Relaxed structures: amorphous Ge10Te64S26

A learned potential made each cell by melting and quenching, and DFT then relaxed it at 0 K.

A cell of the glass, with its volume free (10 Ge, 26 S and 64 Te atoms), relaxed in r2SCAN+rVV10:
100
Lattice="14.8512 0 0 0 14.8512 0 0 0 14.8512" pbc="T T T"
Te 13.054 2.695 0.199
Te 1.238 12.743 0.173
Te 2.224 6.805 0.352
Te 4.958 13.649 0.489
Te 7.67 3.328 0.949
Te 5.466 9.596 1.079
Te 9.846 14.501 1.101
Te 8.332 9.524 1.183
Te 0.367 1.419 1.347
Te 11.706 9.354 1.422
Te 9.301 5.287 1.984
Te 3.273 0.374 2.418
S 13.779 4.764 2.393
S 4.014 2.667 2.491
Te 1.177 3.814 2.64
Te 10.795 1.729 2.711
Te 4.706 11.735 2.717
Te 12.82 12.796 2.668
Te 0.614 8.391 2.93
Te 0.689 12.326 2.896
S 8.718 12.258 3.095
Te 12.94 0.467 3.849
Te 5.874 5.536 3.929
Te 8.04 8.361 3.884
Te 7.145 0.859 4.116
Te 2.877 7.375 4.085
S 11.695 6.81 4.35
Ge 12.877 4.869 4.472
Ge 8.612 10.697 4.714
Te 8.514 4.829 4.797
Te 4.207 3.645 4.914
Te 4.529 9.538 4.855
Ge 8.378 13.573 4.896
S 14.452 9.296 4.969
S 11.796 3.141 5.187
Te 2.004 0.804 5.38
S 10.743 10.362 5.426
Ge 13.31 7.541 5.739
S 14.47 5.613 5.864
S 10.281 14.171 5.932
Te 4.572 14.52 5.938
S 7.439 11.966 6.193
Te 7.892 2.551 6.385
Te 2.997 11.14 6.502
Ge 11.247 12.217 6.516
S 13.466 12.631 6.482
S 1.494 2.506 7.045
S 2.42 6.606 7.524
Te 6.37 6.838 7.569
S 13.268 14.374 7.561
S 12.652 8.218 7.75
Te 4.217 5.023 7.796
Te 8.768 8.976 8.019
Te 5.591 0.784 8.161
Te 10.691 6.776 8.196
Te 4.181 9.686 8.63
Te 8.578 4.544 8.676
S 10.922 11.862 8.733
Te 11.304 3.713 8.85
S 1.919 14.095 8.799
Te 8.771 0.062 9.038
Ge 1.537 1.424 8.991
Ge 12.29 13.512 9.403
Ge 1.476 6.626 9.559
S 0.205 4.746 9.768
Te 0.51 9.019 9.834
Te 7.571 12.256 10.023
S 10.98 0.269 10.244
S 3.151 2.41 10.229
S 14.613 1.315 10.358
Te 5.812 7.299 10.463
Te 7.952 9.135 10.641
Te 3.01 11.171 10.587
Te 7.674 2.087 10.706
Ge 0.68 14.101 10.724
S 13.782 12.66 10.859
Ge 1.9 4.05 11.084
Te 5.111 13.143 11.077
S 2.914 6.048 11.184
Te 12.039 4.133 11.519
Te 13.621 8.164 11.929
Te 11.343 9.787 12.051
Te 5.634 4.113 12.266
S 2.074 13.819 12.352
Te 7.17 0.292 12.921
S 1.442 3.39 13.15
S 5.644 7.843 13.09
Te 9.967 3.74 13.312
Te 10.347 0.398 13.351
Te 13.15 0.4 13.476
Te 2.655 8.922 13.455
Te 5.628 11.383 13.508
Te 8.448 11.472 13.7
Te 5.075 1.914 13.815
Te 0.26 5.368 13.869
Te 0.304 10.389 13.886
Te 9.419 6.511 14.038
Te 11.857 11.397 14.213
Te 6.403 5.857 14.381
Te 12.236 7.119 14.842

A cell of the glass, with its volume free (10 Ge, 26 S and 64 Te atoms), relaxed in r2SCAN+rVV10:
100
Lattice="15.0378 0 0 0 15.0378 0 0 0 15.0378" pbc="T T T"
Te 12.98 12.201 0.122
Te 0.777 0.217 0.373
Te 12.163 6.992 0.605
S 4.164 8.549 0.652
S 7.044 6.311 0.845
S 8.439 9.51 0.961
S 5.857 2.839 1.136
Te 13.544 3.332 1.174
Te 2.905 12.601 1.242
Te 0.589 8.991 1.43
S 6.895 12.782 1.484
Ge 7.943 2.242 1.609
S 9.481 3.871 1.646
Ge 8.453 14.387 1.697
Te 13.59 14.422 1.736
Ge 5.227 7.072 1.901
S 10.185 12.965 1.914
Ge 8.561 11.424 2.093
Te 13.09 8.884 2.416
S 3.749 5.515 2.462
Te 2.319 1.734 2.639
Ge 8.177 5.418 2.57
Ge 5.151 3.85 3.027
Ge 8.035 8.669 3.019
S 8.137 0.819 3.344
Te 4.42 13.641 3.347
Te 15.021 3.476 3.539
S 9.415 6.999 3.56
S 5.925 8.294 3.64
S 12.71 4.746 3.866
S 11.777 1.184 4.019
S 6.913 4.544 4.188
Te 2.477 9.938 4.194
S 8.497 10.549 4.157
S 4.009 2.598 4.402
Te 2.042 14.549 4.355
Ge 11.735 3.188 5.105
Te 14.489 7.022 5.294
Te 12.178 11.311 5.478
S 9.677 3.592 5.682
Te 10.006 13.144 5.7
Te 0.342 9.567 5.896
Ge 12.54 0.49 6.002
S 14.162 14.082 6.041
Te 4.325 10.615 6.163
Te 6.666 14.496 6.171
Te 10.992 8.974 6.342
S 13.04 2.496 6.844
S 1.873 4.271 6.821
Te 5.023 6.218 6.834
Te 5.912 1.937 7.194
S 10.791 14.797 7.241
Te 2.841 12.636 7.265
Te 1.723 1.947 7.403
Te 6.9 8.098 7.449
Te 9.185 5.435 7.525
Te 14.795 5.403 7.486
Te 6.376 12.67 8.196
Te 9.055 11.816 8.626
Te 12.783 12.1 8.759
Te 14.524 14.444 8.81
Te 3.246 6.548 9.004
Te 11.469 9.226 9.05
Te 7.716 2.575 9.195
Te 11.303 4.906 9.199
S 8.047 7.155 9.303
Te 1.652 10.989 9.251
Te 3.441 1.692 9.506
Te 11.376 2.197 9.83
Te 13.946 7.573 9.858
Te 3.809 9.072 9.879
Te 14.428 3.544 10.504
Te 8.602 10.469 10.991
Te 7.162 0.616 11.055
Te 0.874 5.737 11.296
Te 5.163 11.724 11.256
Te 9.81 14.465 11.385
Te 5.607 4.944 11.531
Te 12.387 12.454 11.481
Te 2.459 12.462 11.584
Te 1.546 1.829 11.676
Te 14.496 14.35 11.711
Te 13.59 9.236 12.032
Te 5.981 8.103 12.177
Te 8.025 3.74 12.451
Te 11.045 2.406 12.691
Te 11.786 5.023 12.909
Te 9.225 6.232 12.902
Te 8.556 12.573 12.91
S 1.969 8.353 13.034
S 5.579 10.377 13.198
Te 3.671 1.186 13.597
Te 11.363 8.733 13.631
Te 3.888 4.86 13.672
Ge 3.949 7.452 13.716
Te 0.444 6.751 14.015
Te 4.238 13.569 14.021
Te 0.309 11.115 14.495
S 0.084 2.531 14.624
S 8.536 0.785 15.034

A cell of the glass, with its volume free (10 Ge, 26 S and 64 Te atoms), relaxed in r2SCAN+rVV10:
100
Lattice="15.0176 0 0 0 15.0176 0 0 0 15.0176" pbc="T T T"
Te 1.66 12.154 0.047
Te 11.084 12.659 0.142
Te 7.107 9.504 0.325
Ge 7.652 4.004 0.515
Te 4.809 14.796 0.541
S 2.35 8.253 0.622
S 2.635 2.843 0.747
Te 14.263 0.402 0.878
S 9.564 2.908 0.859
Te 13.198 9.26 1.022
Ge 4.318 4.231 1.277
Ge 10.27 5.011 1.27
S 8.265 6.014 1.29
Ge 4.161 7.194 1.305
Te 7.811 14.441 1.547
S 6.085 2.922 1.681
Te 13.773 11.882 1.747
S 5.632 8.626 2.147
Te 13.155 2.534 2.233
Te 14.78 5.808 2.325
Te 8.832 10.688 2.261
Te 10.6 14.388 2.434
S 3.8 5.643 2.917
Te 10.613 8.797 3.201
Te 1.94 14.082 3.204
S 11.174 5.072 3.299
Te 1.184 11.365 3.262
Te 14.458 8.325 3.399
Te 5.245 11.895 3.754
Te 6.588 14.231 4.039
S 9.369 1.875 4.307
S 12.936 1.212 4.464
S 7.554 4.978 4.52
Ge 9.597 4.087 4.582
Te 10.069 12.905 4.829
Te 12.784 12.144 5.139
Te 6.912 10.046 5.156
Te 1.088 0.16 5.523
Te 9.463 7.706 5.524
Ge 11.176 1.857 5.647
Te 0.905 6.889 5.927
Te 4.798 8.643 6.293
S 10.885 3.986 6.407
S 13.899 5.645 6.354
S 4.654 4.688 6.466
Ge 6.9 4.57 6.649
S 0.338 9.085 6.683
Te 3.532 11.004 7.089
Te 5.545 1.016 7.192
Te 3.114 14.307 7.229
S 10.937 0.47 7.41
S 13.939 2.279 7.525
Te 11.271 8.421 7.501
S 7.59 2.703 7.559
Te 6.723 12.055 7.718
S 7.57 6.376 7.802
Te 12.941 11.644 7.85
S 2.015 2.7 7.875
Ge 4.224 3.096 7.971
Te 9.535 12.309 7.968
Ge 14.236 4.388 8.229
Te 1.772 9.387 8.659
Ge 12.33 1.481 8.831
S 1.365 4.437 8.912
Te 14.491 13.676 8.884
Te 9.614 9.79 9.187
S 11.365 3.271 9.797
Te 8.425 5.232 9.813
Te 4.175 6.482 9.91
Te 14.992 7.116 9.92
Te 6.199 13.784 9.964
Te 2.284 0.374 10.058
S 12.943 4.648 10.062
S 13.003 14.967 10.315
Te 4.876 3.829 10.397
Te 8.325 1.403 10.824
Te 5.739 9.891 10.962
Te 3.247 12.968 11.091
Te 13.194 9.197 11.16
Te 6.93 7.182 11.45
Te 9.695 7.496 11.628
Te 2.216 7.662 11.67
Te 7.4 12.17 11.948
Te 11.425 11.336 12.274
Te 0.692 12.596 12.312
Te 0.962 1.431 12.405
Te 9.397 3.496 12.356
Te 0.099 9.899 13.019
Te 8.406 14.778 13.068
Te 5.588 0.99 13.222
Te 3.112 2.881 13.338
S 7.324 4.264 13.306
Te 4.38 9.145 13.262
Te 9.855 9.501 13.665
Te 12.328 14.918 14.013
Te 13.653 3.995 14.344
Te 11.783 6.01 14.443
S 4.854 5.73 14.716
Te 4.391 12.167 14.717
Te 0.849 6.319 14.841

A cell of the glass, with its volume free (10 Ge, 26 S and 64 Te atoms), relaxed in r2SCAN+rVV10:
100
Lattice="14.8826 0 0 0 14.8826 0 0 0 14.8826" pbc="T T T"
Ge 13.663 0.704 0.118
S 0.918 1.275 0.165
S 6.526 2.008 0.223
Te 3.523 8.947 0.192
Ge 3.231 5.274 0.519
Te 12.974 13.112 0.715
S 12.503 2.168 1.349
Ge 7.956 3.31 1.343
Te 13.069 5.895 1.252
S 3.483 3.455 1.762
S 3.382 7.008 1.865
S 3.862 14.774 1.904
Ge 5.854 0.8 1.993
Te 12.057 9.77 1.97
Ge 9.322 0.253 2.062
S 6.876 5.098 2.102
Te 4.471 10.509 2.225
S 7.371 14.01 2.212
Te 7.185 9.513 2.384
Te 0.39 11.766 2.746
S 9.17 2.29 2.946
Te 14.502 7.577 2.921
Te 10.038 8.128 2.938
Ge 5.138 4.037 3.156
S 10.879 14.014 3.156
Te 11.529 5.142 3.366
Te 0.974 5.294 3.773
S 5.863 2.045 3.854
Te 0.606 14.325 3.942
Te 6.886 7.666 4.417
Te 12.654 10.769 4.54
Te 2.122 10.511 4.638
Te 13.762 3.744 4.817
S 4.579 5.153 4.942
Te 1.484 2.242 5.107
Te 11.392 0.617 5.238
Te 8.251 12.549 5.221
Te 5.553 11.856 5.335
Te 4.587 14.388 5.462
Te 10.65 9.092 5.676
Te 13.596 13.964 5.96
Te 9.657 4.504 6.219
Te 14.008 7.625 6.318
Te 3.592 3.204 6.705
Te 1.623 6.381 6.746
Te 7.189 9.132 6.791
Te 4.369 8.451 6.937
Te 0.74 11.236 6.926
Te 7.989 2.428 7.026
Te 1.945 13.695 7.601
Te 8.361 13.217 7.868
Te 11.836 4.584 8.008
Te 11.885 10.464 8.049
Te 5.549 0.24 8.054
Te 11.778 1.79 8.289
Te 6.388 4.216 8.425
S 0.164 3.869 8.501
S 3.405 1.363 8.556
Te 9.162 7.26 8.816
Te 13.613 8.459 8.95
Te 4.425 12.231 9.113
S 1.776 6.925 9.175
Te 3.418 9.639 9.24
Te 14.33 1.521 9.391
Te 7.057 11.277 9.745
Te 13.137 13.654 9.702
Ge 1.039 5.035 10.131
Te 0.93 13.1 10.149
Te 9.981 9.5 10.235
Te 10.075 5.139 10.387
Te 5.835 6.907 10.578
Te 6.104 2.809 10.841
S 2.825 4.05 11.104
Te 7.723 14.208 11.149
Te 8.606 2.001 11.508
Te 10.163 13.037 11.541
S 14.289 5.552 11.592
Ge 3.895 5.823 11.983
Te 12.744 10.578 12.056
Te 7.861 6.003 12.313
S 2.47 7.522 12.274
Te 5.906 10.136 12.614
Te 1.237 0.61 12.653
S 11.903 2.583 12.777
Te 3.926 0.19 12.861
S 12.875 0.775 12.852
Te 8.917 8.55 13.014
S 3.673 10.977 12.981
Ge 0.704 6.47 13.151
Te 12.249 8.199 13.63
Te 14.557 11.782 13.747
S 4.884 5.255 13.885
Te 9.704 11.539 13.975
S 14.668 8.214 14.165
Te 7.056 12.086 14.359
S 1.245 4.776 14.493
S 9.736 0.381 14.735
Ge 10.832 2.321 14.734
Te 3.861 13.116 14.839
S 9.542 4.155 14.864

A cell of the glass, with its volume free (10 Ge, 26 S and 64 Te atoms), relaxed in r2SCAN+rVV10:
100
Lattice="14.8389 0 0 0 14.8389 0 0 0 14.8389" pbc="T T T"
Te 5.844 5.07 0.39
Te 3.769 6.993 0.4
S 7.7 8.208 0.563
Te 13.096 3.345 0.824
Te 13.171 0.527 1.181
Ge 11.49 11.856 1.195
Te 3.437 14.67 1.319
Te 1.381 3.325 1.406
S 10.853 9.713 1.457
Ge 6.236 9.575 1.593
Te 0.271 7.171 1.846
Te 13.924 12.272 1.806
S 8.903 5.408 2.031
Ge 8.219 12.336 2.079
S 10.709 6.353 2.165
S 6.89 14.131 2.189
Te 3.081 12.171 2.511
Te 9.281 3.095 2.593
S 4.799 8.256 2.566
Te 5.358 2.896 2.674
S 10.25 13.009 2.679
Te 1.495 0.891 3.042
S 7.314 10.67 3.24
Te 1.001 4.894 3.809
S 5.042 4.845 4.043
Te 2.076 9.364 3.964
Te 12.947 0.329 4.06
S 11.333 6.161 4.121
Te 14.172 9.141 4.219
Ge 6.853 14.685 4.367
S 7.662 7.385 4.525
Te 12.092 2.86 4.636
S 5.204 1.267 4.65
Te 1.493 13.127 4.7
S 8.9 0.412 5.147
S 8.518 3.749 5.055
Ge 6.988 5.297 5.08
Ge 9.762 7.327 5.232
S 10.362 9.477 5.417
Te 2.219 2.877 5.568
Te 3.108 6.997 5.732
S 6.502 13.02 5.846
Te 3.182 11.121 6.217
Te 14.075 7.169 6.628
Te 13.8 3.366 6.887
Ge 8.219 14.021 6.89
S 6.458 5.486 7.264
S 9.907 12.619 7.281
Te 12.769 13.895 7.304
S 9.942 6.755 7.415
Ge 9.877 8.974 7.54
Te 0.627 14.513 7.463
Te 2.698 4.796 7.561
Te 4.28 8.731 7.702
Te 6.656 3.112 7.807
Te 0.034 9.547 7.821
Te 11.227 3.121 8.072
S 7.876 9.869 8.121
Te 3.885 13.209 8.23
S 7.682 0.313 8.707
Te 14.637 5.668 9.077
S 11.108 9.953 9.106
Ge 9.329 11.337 9.055
Te 2.035 8.405 9.506
Te 1.42 12.742 9.561
Te 12.032 0.035 9.808
Te 6.612 13.054 9.831
Te 14.835 1.785 9.905
Te 2.755 2.629 9.924
Te 7.772 7.296 10.188
Te 4.821 10.617 10.366
Te 6.119 3.3 10.472
Te 11.301 3.935 10.635
Te 13.07 12.33 10.63
Te 12.66 6.739 10.792
S 8.758 12.295 10.93
Te 4.281 6.522 11.005
Te 14.226 9.218 11.058
Te 8.106 5.351 12.034
Te 6.001 8.681 11.958
Te 3.117 0.81 12.061
Te 8.344 1.198 12.108
Te 13.995 2.782 12.376
Te 2.271 6.046 12.849
S 9.881 9.133 12.754
Te 2.024 12.216 12.759
Te 10.286 6.846 13.385
Te 13.783 12.475 13.385
Te 4.534 3.144 13.545
Te 0.958 1.155 13.871
Te 13.949 9.314 13.87
S 11.225 12.429 13.884
Te 10.428 0.583 13.957
Te 6.519 1.34 14.215
Te 13.954 6.483 14.212
Te 10.378 3.29 14.623
Te 5.234 11.153 14.558
Te 2.454 10.406 14.747
S 8.208 11.802 14.703
Ge 9.199 9.734 14.802

A cell of the glass, with its volume free (10 Ge, 26 S and 64 Te atoms), relaxed in r2SCAN+rVV10:
100
Lattice="14.9029 0 0 0 14.9029 0 0 0 14.9029" pbc="T T T"
S 10.512 5.846 0.105
Ge 12.429 7.036 0.103
Te 3.393 5.171 0.201
Te 2.253 7.694 0.601
S 6.442 10.128 0.827
S 7.034 6.551 1.039
S 9.883 0.205 1.162
Te 1.366 10.782 1.339
Te 1.358 3.475 1.421
Ge 9.199 6.732 1.692
Ge 7.837 14.341 1.724
S 12.115 12.09 1.757
S 13.681 6.989 1.972
S 9.793 8.868 2.014
S 12.213 3.832 2.083
Te 4.01 13.902 2.251
Ge 10.508 13.434 2.513
Te 13.702 1.93 2.645
S 0.1 14.164 2.672
S 8.505 12.55 2.936
S 6.73 0.881 2.954
Te 8.037 3.092 2.977
Te 13.759 9.131 3.088
Te 4.436 7.736 3.165
Ge 13.289 13.002 3.444
Te 3.127 11.334 3.461
Te 1.405 5.259 3.592
S 9.163 5.644 3.588
Te 2.961 0.939 3.942
Te 5.457 3.976 3.961
Te 11.92 5.016 4.186
S 11.574 14.21 4.304
Te 6.829 8.597 4.413
Te 2.568 8.656 4.905
S 14.159 11.748 5.045
S 2.879 4.333 5.198
Te 1.063 13.696 5.164
S 13.359 8.323 5.328
Te 10.161 10.091 5.273
Te 14.363 4.102 5.437
Te 10.315 2.812 5.458
S 11.365 7.965 5.503
S 4.251 0.523 5.953
Ge 5.405 2.454 6.133
Te 5.256 10.382 6.053
Te 9.287 0.179 6.296
Te 7.361 12.285 6.435
Te 6.179 6.431 6.642
Te 13.726 0.59 6.983
Te 11.467 11.408 7.291
Te 12.33 2.942 7.541
Te 8.226 8.077 7.633
Te 7.546 1.77 7.672
S 4.218 3.424 7.798
Te 1.735 13.539 8.016
Te 1.487 5.825 8.117
Te 0.013 10.208 8.465
Te 3.844 11.866 8.512
Te 5.783 5.008 9.05
Te 5.72 14.754 8.985
Te 13.85 6.018 9.107
Te 2.669 9.336 9.117
Te 7.873 12.196 9.096
Te 13.201 13.584 9.283
Te 9.815 4.962 9.431
Te 9.985 10.336 9.35
Te 10.874 0.148 9.784
Te 0.343 2.465 9.819
S 5.441 9.125 9.842
Te 7.926 7.015 10.183
Te 13.748 8.561 10.305
Te 4.09 1.607 10.485
Te 2.919 5.949 10.52
Te 7.646 2.247 11.607
Te 11.354 4.414 11.555
Te 0.08 14.845 11.632
Te 12.242 11.895 11.761
Te 1.745 3.674 11.864
Ge 5.121 9.729 11.911
Te 2.673 10.695 12.123
S 6.727 11.318 12.238
Te 10.875 14.443 12.464
Te 3.92 0.307 12.892
Te 5.99 3.972 13.005
Te 9.918 2.453 13.11
S 5.352 7.785 13.084
Te 0.792 8.002 13.112
Te 14.578 12.346 13.144
S 8.781 8.415 13.337
Te 14.047 5.762 13.421
Te 0.968 1.146 14.038
S 12.204 9.145 14.213
Ge 7.374 11.605 14.353
Ge 6.92 8.281 14.547
S 9.634 11.649 14.47
Te 2.961 12.25 14.48
Te 5.23 2.047 14.772
Ge 10.085 9.49 14.785
S 6.736 13.704 14.765
Te 13.131 1.244 14.891
